Relaxed structures from a DFT study of these cases:
- bis(dimethylamino)dimethylsilane adsorbed on AlN(0001), with NH2 on three in four of the top Al atoms and NH3 on the rest
- the reaction N-H* + SiMe2(NMe2)2 → N-SiMe2(NMe2)* + HNMe2 (SiMe2(NMe2)2 = bis(dimethylamino)dimethylsilane) on AlN(0001), with NH2 on three in four of the top Al atoms and NH3 on the rest

They can include metastable forms and reference structures, such as a clean host or a free molecule. Learned potentials proposed many of the starting structures, and made any amorphous part.

A slab (Al48C6H54N62Si), relaxed in r2SCAN+rVV10 with the first 57 atoms held:
171
Lattice="10.7517 0 0 -5.3759 9.3113 0 0 0 32.5" pbc="T T F"
H 1.787 0.009 6
H -0.886 1.552 6
H 1.786 3.095 6
H 7.163 3.113 6
H 4.49 4.656 6
H 1.787 6.216 6
H 7.163 6.199 6
H -0.885 7.759 6
H 1.787 9.303 6
N 7.169 0.002 7.022
N 4.48 1.552 7.023
N 9.854 1.552 7.022
N 1.793 3.106 7.022
N 7.169 3.103 7.022
N -0.896 4.656 7.023
N 4.478 4.656 7.022
N -3.583 6.209 7.023
N 1.793 6.206 7.022
N -0.897 7.76 7.023
N 4.48 7.759 7.023
N -3.583 9.31 7.023
Al 3.621 0.063 7.587
Al 0.896 1.552 7.617
Al 6.199 1.552 7.587
Al 3.62 3.04 7.587
Al -1.755 3.167 7.587
Al 0.823 4.656 7.587
Al 6.272 4.656 7.617
Al -1.755 6.144 7.587
Al 3.62 6.271 7.587
Al 0.896 7.76 7.617
Al 6.199 7.759 7.587
Al 3.621 9.248 7.587
N 3.584 0 9.482
N 8.96 0 9.482
N 0.896 1.552 9.482
N 6.272 1.552 9.482
N -1.792 3.104 9.482
N 3.584 3.104 9.482
N 0.896 4.656 9.482
N 6.272 4.656 9.482
N -1.792 6.208 9.482
N 3.584 6.208 9.482
N -4.48 7.759 9.482
N 0.896 7.759 9.482
Al 1.792 0 10.07
Al 7.168 0 10.07
Al -0.896 1.552 10.07
Al 4.48 1.552 10.07
Al 1.792 3.104 10.07
Al 7.168 3.104 10.07
Al -0.896 4.656 10.07
Al 4.48 4.656 10.07
Al -3.584 6.208 10.07
Al 1.792 6.208 10.07
Al -0.896 7.759 10.07
Al 4.48 7.759 10.07
N 1.789 0.006 11.947
N 1.788 3.1 11.949
N 4.485 4.654 11.948
N 1.79 6.213 11.949
N 7.165 6.202 11.948
N -0.89 7.759 11.948
N -0.893 1.55 11.953
N 4.481 1.553 11.957
N 7.168 3.107 11.953
N -0.895 4.654 11.957
N 4.478 7.76 11.956
N 1.789 9.31 11.953
Al 8.954 0.003 12.568
Al 0.895 1.553 12.584
Al 6.276 1.554 12.569
Al 3.579 3.109 12.561
Al 8.96 3.099 12.569
Al 0.903 4.658 12.562
Al 6.272 4.653 12.583
Al -1.794 6.212 12.556
Al 3.582 6.2 12.559
Al -4.474 7.76 12.554
Al 0.897 7.761 12.584
Al -1.795 9.306 12.557
N 3.574 3.108 14.44
N 0.905 4.663 14.442
N -1.793 6.213 14.432
N 3.586 6.196 14.438
N -4.474 7.76 14.429
N -1.796 9.305 14.433
N 0.893 1.554 14.464
N 6.272 1.56 14.457
N -1.784 3.1 14.456
N 6.274 4.651 14.464
N 0.899 7.762 14.465
N 3.575 9.307 14.456
Al 4.469 1.551 14.975
Al -0.892 4.665 14.977
Al 4.486 7.75 14.969
Al 7.155 0.005 15.092
Al 9.856 1.539 15.088
Al 1.783 3.106 15.076
Al 7.181 3.109 15.09
Al 4.484 4.647 15.075
Al -3.583 6.213 15.065
Al 1.799 6.216 15.076
Al -0.898 7.758 15.073
Al -3.583 9.31 15.071
N 1.823 0.049 16.933
N 7.021 0.041 16.939
N 9.905 1.422 16.933
N 4.379 1.553 16.911
N 1.689 3.137 16.94
N 7.245 3.212 16.935
N 4.51 4.557 16.94
N -0.841 4.734 16.917
N 7.106 6.214 16.924
N 1.876 6.29 16.939
N -0.871 7.703 16.936
N 4.523 7.688 16.906
H 0.94 0.463 17.234
H 3.498 1.079 17.192
H 4.39 2.533 17.236
H 0.005 4.23 17.233
H 7.194 5.235 17.204
H -0.809 5.733 17.198
H 3.663 7.213 17.228
H 5.371 7.163 17.194
H -0.072 8.266 17.234
H 5.177 1.038 17.29
H 1.675 2.201 17.333
H -1.684 4.302 17.3
H 5.323 5.03 17.322
H 1.079 6.782 17.329
H 4.574 8.647 17.261
H 7.192 0.915 17.417
H 9.064 1.199 17.445
H 6.372 3.287 17.44
H 2.497 3.561 17.383
H 3.735 5.043 17.378
H 1.83 5.381 17.386
H -2.859 6.661 17.38
H -1.659 8.157 17.383
H -3.553 8.45 17.38
H -0.354 2.137 17.451
H 7.886 2.668 17.495
H 2.036 8.603 17.494
H 7.215 4.515 19.26
H 3.731 9.071 19.31
H 5.578 2.912 19.429
H -0.149 1.613 19.592
H -1.999 5.23 19.757
H 5.586 1.203 19.864
H 2.079 9.154 19.932
C 8.483 0.162 20.115
C 7.733 4.982 20.096
N 8.576 1.615 20.151
C 5.712 2.214 20.258
H -0.717 3.121 20.327
H 7.227 5.93 20.319
C -0.796 2.034 20.369
H 4.898 2.396 20.965
Si 7.358 2.44 21.108
H 3.449 9.003 21.052
H -0.394 1.698 21.34
N 7.742 4.108 21.25
H -1.246 4.884 22.141
C -2.305 4.689 22.372
H -2.757 5.649 22.653
H 6.904 0.671 22.761
C 7.282 1.695 22.823
H 8.407 4.034 23.241
H 8.261 1.648 23.306
H 6.608 2.251 23.478

A slab (Al48C6H54N62Si), relaxed in r2SCAN+rVV10 with the first 57 atoms held:
171
Lattice="10.7517 0 0 -5.3759 9.3113 0 0 0 32.5" pbc="T T F"
H 1.787 0.009 6
H -0.886 1.552 6
H 1.786 3.095 6
H 7.163 3.113 6
H 4.49 4.656 6
H 1.787 6.216 6
H 7.163 6.199 6
H -0.885 7.759 6
H 1.787 9.303 6
N 7.169 0.002 7.022
N 4.48 1.552 7.023
N 9.854 1.552 7.022
N 1.793 3.106 7.022
N 7.169 3.103 7.022
N -0.896 4.656 7.023
N 4.478 4.656 7.022
N -3.583 6.209 7.023
N 1.793 6.206 7.022
N -0.897 7.76 7.023
N 4.48 7.759 7.023
N -3.583 9.31 7.023
Al 3.621 0.063 7.587
Al 0.896 1.552 7.617
Al 6.199 1.552 7.587
Al 3.62 3.04 7.587
Al -1.755 3.167 7.587
Al 0.823 4.656 7.587
Al 6.272 4.656 7.617
Al -1.755 6.144 7.587
Al 3.62 6.271 7.587
Al 0.896 7.76 7.617
Al 6.199 7.759 7.587
Al 3.621 9.248 7.587
N 3.584 0 9.482
N 8.96 0 9.482
N 0.896 1.552 9.482
N 6.272 1.552 9.482
N -1.792 3.104 9.482
N 3.584 3.104 9.482
N 0.896 4.656 9.482
N 6.272 4.656 9.482
N -1.792 6.208 9.482
N 3.584 6.208 9.482
N -4.48 7.759 9.482
N 0.896 7.759 9.482
Al 1.792 0 10.07
Al 7.168 0 10.07
Al -0.896 1.552 10.07
Al 4.48 1.552 10.07
Al 1.792 3.104 10.07
Al 7.168 3.104 10.07
Al -0.896 4.656 10.07
Al 4.48 4.656 10.07
Al -3.584 6.208 10.07
Al 1.792 6.208 10.07
Al -0.896 7.759 10.07
Al 4.48 7.759 10.07
N 1.791 0.007 11.946
N 7.162 6.203 11.945
N -0.889 7.757 11.946
N -0.893 1.549 11.951
N 4.481 1.554 11.958
N 1.787 3.103 11.951
N 7.168 3.108 11.952
N -0.895 4.654 11.958
N 4.484 4.651 11.951
N 1.794 6.214 11.95
N 4.478 7.759 11.958
N 1.788 9.31 11.952
Al 8.954 0.004 12.567
Al 0.895 1.553 12.581
Al 6.278 1.556 12.569
Al 3.576 3.107 12.567
Al 8.96 3.095 12.566
Al 0.903 4.663 12.563
Al 6.271 4.654 12.584
Al -1.799 6.212 12.552
Al 3.586 6.198 12.566
Al -4.473 7.762 12.552
Al 0.898 7.76 12.583
Al -1.792 9.305 12.552
N 0.902 4.678 14.445
N -1.808 6.212 14.427
N -4.469 7.769 14.427
N -1.788 9.298 14.427
N 0.895 1.554 14.459
N 6.276 1.564 14.455
N -1.783 3.093 14.451
N 3.565 3.098 14.452
N 6.271 4.654 14.464
N 3.598 6.191 14.451
N 0.897 7.76 14.462
N 3.573 9.308 14.452
Al 4.475 1.544 14.973
Al -0.899 4.664 14.96
Al 4.49 7.757 14.967
Al 1.804 0.004 15.059
Al 7.156 0.004 15.091
Al 9.86 1.538 15.089
Al 1.767 3.114 15.078
Al 7.18 3.114 15.092
Al 4.486 4.63 15.087
Al 1.81 6.225 15.085
Al 7.158 6.216 15.067
Al -0.901 7.748 15.063
N 1.869 0.139 16.91
N 7.013 0.055 16.937
N 9.894 1.381 16.937
N 4.418 1.469 16.905
N 1.57 3.175 16.916
N 7.303 3.224 16.937
N 4.539 4.435 16.93
N -0.927 4.749 16.887
N 7.022 6.224 16.926
N 1.96 6.361 16.927
N -0.811 7.626 16.915
N 4.58 7.745 16.894
H -0.841 5.758 17.14
H 0.978 0.536 17.21
H 5.19 0.876 17.231
H 3.501 1.044 17.168
H -0.148 4.188 17.246
H -1.824 4.371 17.213
H 7.103 5.259 17.244
H 5.416 7.183 17.167
H 0.011 8.159 17.199
H 4.687 8.714 17.214
H 4.521 2.42 17.271
H 3.711 7.347 17.263
H 7.164 0.926 17.424
H 9.055 1.096 17.42
H 7.963 2.64 17.428
H 1.803 4.03 17.401
H 3.684 4.192 17.411
H 2.603 5.739 17.398
H -3.008 6.721 17.433
H -0.363 2.084 17.471
H 1.87 2.385 17.469
H 6.446 3.316 17.468
H 5.063 5.092 17.494
H 1.135 6.484 17.499
H -1.555 7.993 17.497
H -3.397 8.611 17.464
H 2 8.59 17.474
H 2.015 1.25 19.2
H -1.138 6.253 19.238
H -5.013 8.898 19.417
H 0.05 8.321 19.503
H 5.98 7.184 19.727
H 3.247 2.306 19.897
H -2.777 6.067 19.869
C 2.267 1.836 20.086
C -1.801 6.515 20.069
H 1.531 2.648 20.187
N -1.907 7.963 20.179
C 5.938 8.166 20.204
H 4.69 0.342 20.41
C -0.596 8.568 20.354
H 5.084 8.177 20.886
H -1.389 6.048 20.979
Si -3.241 8.598 21.113
N 2.294 0.992 21.26
H -0.082 8.22 21.267
H 3.753 2.086 22.338
C 2.728 1.696 22.444
H 2.075 2.555 22.647
H -3.454 6.775 22.75
C -3.268 7.85 22.828
H 2.704 1.047 23.317
H -2.319 7.976 23.354
H -4.061 8.272 23.449

A slab (Al48C6H54N62Si), relaxed in r2SCAN+rVV10 with the first 57 atoms held:
171
Lattice="10.7517 0 0 -5.3759 9.3113 0 0 0 32.5" pbc="T T F"
H 1.787 0.009 6
H -0.886 1.552 6
H 1.786 3.095 6
H 7.163 3.113 6
H 4.49 4.656 6
H 1.787 6.216 6
H 7.163 6.199 6
H -0.885 7.759 6
H 1.787 9.303 6
N 7.169 0.002 7.022
N 4.48 1.552 7.023
N 9.854 1.552 7.022
N 1.793 3.106 7.022
N 7.169 3.103 7.022
N -0.896 4.656 7.023
N 4.478 4.656 7.022
N -3.583 6.209 7.023
N 1.793 6.206 7.022
N -0.897 7.76 7.023
N 4.48 7.759 7.023
N -3.583 9.31 7.023
Al 3.621 0.063 7.587
Al 0.896 1.552 7.617
Al 6.199 1.552 7.587
Al 3.62 3.04 7.587
Al -1.755 3.167 7.587
Al 0.823 4.656 7.587
Al 6.272 4.656 7.617
Al -1.755 6.144 7.587
Al 3.62 6.271 7.587
Al 0.896 7.76 7.617
Al 6.199 7.759 7.587
Al 3.621 9.248 7.587
N 3.584 0 9.482
N 8.96 0 9.482
N 0.896 1.552 9.482
N 6.272 1.552 9.482
N -1.792 3.104 9.482
N 3.584 3.104 9.482
N 0.896 4.656 9.482
N 6.272 4.656 9.482
N -1.792 6.208 9.482
N 3.584 6.208 9.482
N -4.48 7.759 9.482
N 0.896 7.759 9.482
Al 1.792 0 10.07
Al 7.168 0 10.07
Al -0.896 1.552 10.07
Al 4.48 1.552 10.07
Al 1.792 3.104 10.07
Al 7.168 3.104 10.07
Al -0.896 4.656 10.07
Al 4.48 4.656 10.07
Al -3.584 6.208 10.07
Al 1.792 6.208 10.07
Al -0.896 7.759 10.07
Al 4.48 7.759 10.07
N 1.789 0.005 11.948
N 1.788 3.099 11.948
N 4.485 4.654 11.949
N 1.791 6.214 11.948
N 7.164 6.203 11.947
N -0.889 7.76 11.948
N -0.893 1.55 11.953
N 4.481 1.553 11.957
N 7.168 3.107 11.953
N -0.896 4.654 11.957
N 4.479 7.76 11.957
N 1.79 9.31 11.953
Al 8.956 0.003 12.57
Al 0.894 1.552 12.584
Al 6.276 1.554 12.569
Al 3.578 3.108 12.56
Al 8.959 3.097 12.569
Al 0.904 4.658 12.558
Al 6.272 4.654 12.583
Al -1.795 6.213 12.554
Al 3.582 6.201 12.56
Al -4.475 7.759 12.558
Al 0.898 7.761 12.584
Al -1.795 9.307 12.557
N 3.573 3.107 14.439
N 0.906 4.663 14.435
N -1.795 6.214 14.43
N 3.585 6.197 14.44
N -4.473 7.758 14.435
N -1.796 9.307 14.434
N 0.893 1.553 14.464
N 6.271 1.561 14.457
N -1.785 3.098 14.456
N 6.272 4.653 14.463
N 0.899 7.763 14.465
N 3.578 9.307 14.458
Al 4.469 1.551 14.977
Al -0.89 4.666 14.966
Al 4.487 7.75 14.979
Al 7.158 0.01 15.093
Al 9.859 1.54 15.092
Al 1.781 3.105 15.074
Al 7.176 3.112 15.087
Al 4.482 4.646 15.072
Al -3.583 6.209 15.072
Al 1.798 6.215 15.074
Al -0.899 7.758 15.069
Al -3.582 9.31 15.074
N 1.827 0.048 16.935
N 7.046 0.007 16.934
N 9.886 1.398 16.938
N 4.381 1.565 16.917
N 1.677 3.134 16.937
N 7.268 3.203 16.934
N 4.5 4.539 16.933
N -0.846 4.726 16.899
N 7.109 6.2 16.934
N 1.865 6.277 16.939
N -0.87 7.702 16.93
N 4.527 7.663 16.917
H 0.941 0.458 17.235
H 3.499 1.094 17.198
H 4.394 2.553 17.226
H -0.002 4.22 17.219
H 7.196 5.225 17.224
H -0.82 5.721 17.192
H 5.374 7.129 17.195
H 3.667 7.187 17.236
H -0.066 8.268 17.21
H 5.175 1.053 17.306
H 1.639 2.199 17.329
H -1.696 4.286 17.259
H 5.327 4.974 17.328
H 1.048 6.741 17.324
H 4.583 8.61 17.299
H 9.043 1.073 17.391
H 7.919 2.58 17.393
H 2.491 3.542 17.384
H 3.739 5.034 17.384
H 1.836 5.361 17.374
H -2.86 6.655 17.389
H -1.652 8.16 17.384
H -3.548 8.449 17.382
H 1.995 8.508 17.445
H 7.148 0.82 17.526
H -0.433 2.105 17.518
H 6.418 3.215 17.483
H 8.359 4.059 19.274
H 0.462 8.923 19.299
H 6.122 4.218 19.516
H 2.878 8.862 19.474
H -0.87 3.197 19.561
H 4.936 0.959 19.996
C -1.621 3.863 20.019
C 5.812 0.322 20.131
N 7.031 1.121 20.157
H 4.805 3.259 20.176
H -1.117 4.812 20.242
C 8.204 0.27 20.301
H 9.115 0.87 20.281
C 5.751 3.744 20.428
H 5.533 4.54 21.144
H 0.293 9.05 21.055
Si 6.991 2.56 21.16
N 8.548 3.288 21.212
H 2.822 8.993 21.234
H -0.437 2.338 21.906
C -1.218 3.039 22.24
H -0.715 3.972 22.524
H 5.445 1.772 22.907
C 6.484 2.112 22.905
H 9.07 2.624 23.134
H 7.088 1.304 23.324
H 6.549 2.968 23.58

A slab (Al48C6H54N62Si), relaxed in r2SCAN+rVV10 with the first 57 atoms held:
171
Lattice="10.7517 0 0 -5.3759 9.3113 0 0 0 32.5" pbc="T T F"
H 1.787 0.009 6
H -0.886 1.552 6
H 1.786 3.095 6
H 7.163 3.113 6
H 4.49 4.656 6
H 1.787 6.216 6
H 7.163 6.199 6
H -0.885 7.759 6
H 1.787 9.303 6
N 7.169 0.002 7.022
N 4.48 1.552 7.023
N 9.854 1.552 7.022
N 1.793 3.106 7.022
N 7.169 3.103 7.022
N -0.896 4.656 7.023
N 4.478 4.656 7.022
N -3.583 6.209 7.023
N 1.793 6.206 7.022
N -0.897 7.76 7.023
N 4.48 7.759 7.023
N -3.583 9.31 7.023
Al 3.621 0.063 7.587
Al 0.896 1.552 7.617
Al 6.199 1.552 7.587
Al 3.62 3.04 7.587
Al -1.755 3.167 7.587
Al 0.823 4.656 7.587
Al 6.272 4.656 7.617
Al -1.755 6.144 7.587
Al 3.62 6.271 7.587
Al 0.896 7.76 7.617
Al 6.199 7.759 7.587
Al 3.621 9.248 7.587
N 3.584 0 9.482
N 8.96 0 9.482
N 0.896 1.552 9.482
N 6.272 1.552 9.482
N -1.792 3.104 9.482
N 3.584 3.104 9.482
N 0.896 4.656 9.482
N 6.272 4.656 9.482
N -1.792 6.208 9.482
N 3.584 6.208 9.482
N -4.48 7.759 9.482
N 0.896 7.759 9.482
Al 1.792 0 10.07
Al 7.168 0 10.07
Al -0.896 1.552 10.07
Al 4.48 1.552 10.07
Al 1.792 3.104 10.07
Al 7.168 3.104 10.07
Al -0.896 4.656 10.07
Al 4.48 4.656 10.07
Al -3.584 6.208 10.07
Al 1.792 6.208 10.07
Al -0.896 7.759 10.07
Al 4.48 7.759 10.07
N 1.791 0.008 11.945
N 4.484 4.651 11.95
N 7.163 6.202 11.946
N -0.89 7.757 11.947
N -0.892 1.55 11.952
N 4.48 1.554 11.958
N 1.787 3.103 11.951
N 7.169 3.108 11.953
N -0.895 4.654 11.958
N 1.793 6.213 11.95
N 4.478 7.759 11.958
N 1.787 9.31 11.952
Al 8.953 0.004 12.565
Al 0.896 1.554 12.583
Al 6.277 1.556 12.568
Al 3.576 3.107 12.566
Al 8.96 3.097 12.568
Al 0.902 4.661 12.565
Al 6.271 4.654 12.583
Al -1.798 6.211 12.554
Al 3.585 6.198 12.563
Al -4.472 7.762 12.551
Al 0.897 7.76 12.583
Al -1.793 9.305 12.554
N 3.565 3.1 14.449
N 0.901 4.676 14.448
N -1.804 6.211 14.43
N 3.598 6.191 14.446
N -4.468 7.767 14.425
N -1.791 9.299 14.43
N 3.571 9.308 14.449
N 0.896 1.555 14.462
N 6.273 1.564 14.454
N -1.783 3.096 14.454
N 6.271 4.654 14.463
N 0.897 7.76 14.462
Al 4.471 1.546 14.971
Al -0.898 4.665 14.973
Al 4.49 7.757 14.957
Al 1.799 0.004 15.064
Al 7.154 0.005 15.089
Al 9.859 1.537 15.087
Al 1.769 3.117 15.085
Al 7.179 3.113 15.092
Al 4.485 4.631 15.085
Al 1.811 6.223 15.08
Al 7.159 6.213 15.065
Al -0.898 7.75 15.064
N 7.004 0.043 16.936
N 1.856 0.085 16.929
N 9.881 1.373 16.932
N 4.417 1.47 16.904
N 1.589 3.126 16.921
N 7.295 3.215 16.937
N 4.53 4.436 16.928
N -0.931 4.75 16.907
N 7.037 6.224 16.927
N 1.936 6.361 16.924
N -0.858 7.64 16.925
N 4.565 7.728 16.883
H 0.982 0.516 17.234
H 5.206 0.893 17.219
H 3.517 1.027 17.182
H -1.823 4.347 17.223
H 7.061 5.253 17.238
H -0.873 5.755 17.18
H 5.403 7.175 17.162
H 3.692 7.307 17.22
H -0.035 8.152 17.242
H 4.651 8.694 17.22
H 4.504 2.425 17.267
H -0.146 4.206 17.275
H 7.18 0.899 17.44
H 9.041 1.091 17.415
H 1.829 2.279 17.421
H 7.948 2.625 17.43
H 3.665 4.208 17.398
H 2.491 5.674 17.415
H 1.079 6.487 17.448
H -2.93 6.65 17.407
H -1.625 8.095 17.407
H -3.524 8.494 17.39
H -0.381 2.084 17.459
H 6.435 3.308 17.463
H 1.789 3.912 17.524
H 5.039 5.102 17.494
H 1.981 8.559 17.453
H 0.534 2.718 19.324
H 3.12 7.101 19.255
H 2.929 2.628 19.449
H 4.635 6.232 19.547
H 0.854 7.297 19.511
H -0.349 4.076 20.029
C 3.893 6.909 20.001
C 0.522 3.429 20.156
H 3.831 3.939 20.225
N 1.748 4.215 20.166
H -0.457 6.385 20.236
H 4.409 7.857 20.21
C 2.914 3.349 20.275
C 0.507 6.854 20.447
H 0.382 2.847 21.081
H 2.931 2.764 21.211
Si 1.739 5.653 21.167
N 3.308 6.355 21.203
H 0.329 7.669 21.153
H 5.055 5.363 21.887
C 4.298 6.089 22.223
H 4.83 7.01 22.491
H 0.192 4.909 22.933
C 1.24 5.219 22.918
H 3.832 5.697 23.126
H 1.825 4.393 23.33
H 1.338 6.072 23.594

A slab (Al48C6H54N62Si), relaxed in r2SCAN+rVV10 with the first 57 atoms held:
171
Lattice="10.7517 0 0 -5.3759 9.3113 0 0 0 32.5" pbc="T T F"
H 1.787 0.009 6
H -0.886 1.552 6
H 1.786 3.095 6
H 7.163 3.113 6
H 4.49 4.656 6
H 1.787 6.216 6
H 7.163 6.199 6
H -0.885 7.759 6
H 1.787 9.303 6
N 7.169 0.002 7.022
N 4.48 1.552 7.023
N 9.854 1.552 7.022
N 1.793 3.106 7.022
N 7.169 3.103 7.022
N -0.896 4.656 7.023
N 4.478 4.656 7.022
N -3.583 6.209 7.023
N 1.793 6.206 7.022
N -0.897 7.76 7.023
N 4.48 7.759 7.023
N -3.583 9.31 7.023
Al 3.621 0.063 7.587
Al 0.896 1.552 7.617
Al 6.199 1.552 7.587
Al 3.62 3.04 7.587
Al -1.755 3.167 7.587
Al 0.823 4.656 7.587
Al 6.272 4.656 7.617
Al -1.755 6.144 7.587
Al 3.62 6.271 7.587
Al 0.896 7.76 7.617
Al 6.199 7.759 7.587
Al 3.621 9.248 7.587
N 3.584 0 9.482
N 8.96 0 9.482
N 0.896 1.552 9.482
N 6.272 1.552 9.482
N -1.792 3.104 9.482
N 3.584 3.104 9.482
N 0.896 4.656 9.482
N 6.272 4.656 9.482
N -1.792 6.208 9.482
N 3.584 6.208 9.482
N -4.48 7.759 9.482
N 0.896 7.759 9.482
Al 1.792 0 10.07
Al 7.168 0 10.07
Al -0.896 1.552 10.07
Al 4.48 1.552 10.07
Al 1.792 3.104 10.07
Al 7.168 3.104 10.07
Al -0.896 4.656 10.07
Al 4.48 4.656 10.07
Al -3.584 6.208 10.07
Al 1.792 6.208 10.07
Al -0.896 7.759 10.07
Al 4.48 7.759 10.07
N 1.791 0.008 11.945
N 7.163 6.203 11.947
N -0.89 7.757 11.946
N 1.786 9.309 11.95
N -0.892 1.549 11.95
N 4.48 1.554 11.958
N 1.787 3.103 11.953
N 7.168 3.109 11.95
N -0.894 4.655 11.958
N 4.483 4.652 11.952
N 1.793 6.212 11.953
N 4.478 7.758 11.957
Al 8.952 0.003 12.562
Al 0.896 1.554 12.583
Al 6.278 1.556 12.564
Al 3.576 3.107 12.568
Al 8.96 3.097 12.563
Al 0.903 4.661 12.57
Al 6.271 4.654 12.584
Al -1.797 6.211 12.554
Al 3.585 6.199 12.567
Al -4.474 7.763 12.551
Al 0.897 7.759 12.583
Al -1.792 9.304 12.554
N 6.276 1.564 14.446
N -1.784 3.095 14.444
N -1.804 6.21 14.43
N -4.471 7.771 14.425
N -1.789 9.297 14.43
N 3.569 9.308 14.443
N 0.896 1.554 14.463
N 3.567 3.1 14.454
N 0.901 4.673 14.457
N 6.271 4.654 14.463
N 3.597 6.194 14.454
N 0.897 7.758 14.463
Al 4.477 1.544 14.968
Al -0.901 4.661 14.972
Al 4.487 7.762 14.964
Al 1.801 0.005 15.065
Al 7.154 0.007 15.087
Al 9.852 1.536 15.08
Al 1.771 3.109 15.088
Al 7.184 3.108 15.086
Al 4.486 4.634 15.087
Al 1.809 6.225 15.089
Al 7.158 6.217 15.06
Al -0.897 7.747 15.067
N 7.003 0.047 16.932
N 1.883 0.097 16.928
N 9.926 1.412 16.922
N 4.433 1.456 16.896
N 1.604 3.166 16.935
N 7.251 3.235 16.928
N 4.529 4.462 16.937
N -0.957 4.732 16.906
N 7.032 6.246 16.919
N 1.946 6.359 16.933
N -0.852 7.628 16.93
N 4.572 7.792 16.893
H 5.237 0.885 17.197
H 3.537 0.999 17.172
H -1.858 4.335 17.205
H 7.051 5.272 17.22
H -0.892 5.735 17.183
H 5.41 7.247 17.182
H -0.027 8.136 17.248
H 4.661 8.783 17.17
H 1.038 0.561 17.257
H -0.213 2.11 17.332
H 4.514 2.397 17.286
H 6.341 3.399 17.349
H -0.187 4.179 17.29
H 3.706 7.394 17.268
H 7.261 0.879 17.442
H 1.781 4.048 17.394
H 3.674 4.187 17.399
H 2.602 5.752 17.403
H -2.928 6.66 17.396
H -1.617 8.096 17.401
H -3.516 8.509 17.395
H 1.977 8.543 17.42
H 9.101 1.339 17.496
H 1.946 2.413 17.518
H 5.008 5.148 17.505
H 1.122 6.469 17.509
H 7.802 2.665 17.552
H 7.103 4.535 19.239
H 3.876 9.184 19.267
H 5.556 2.886 19.398
H -0.124 1.806 19.532
H 5.669 1.162 19.73
H -2.158 5.325 19.752
H 2.22 9.169 19.885
C 8.604 0.237 20.07
N 8.608 1.694 20.1
C 7.589 5.017 20.086
C 5.72 2.152 20.189
H -0.781 3.287 20.248
C -0.792 2.197 20.307
H 7.031 5.933 20.321
H 4.888 2.238 20.892
H 3.593 9.103 21.011
Si 7.344 2.444 21.06
N 7.643 4.128 21.227
H -0.367 1.902 21.282
H -1.375 4.966 22.119
C -2.423 4.722 22.354
H 6.948 0.639 22.686
H -2.913 5.657 22.653
C 7.296 1.672 22.764
H 8.277 1.648 23.243
H 8.323 4.053 23.213
H 6.607 2.199 23.428
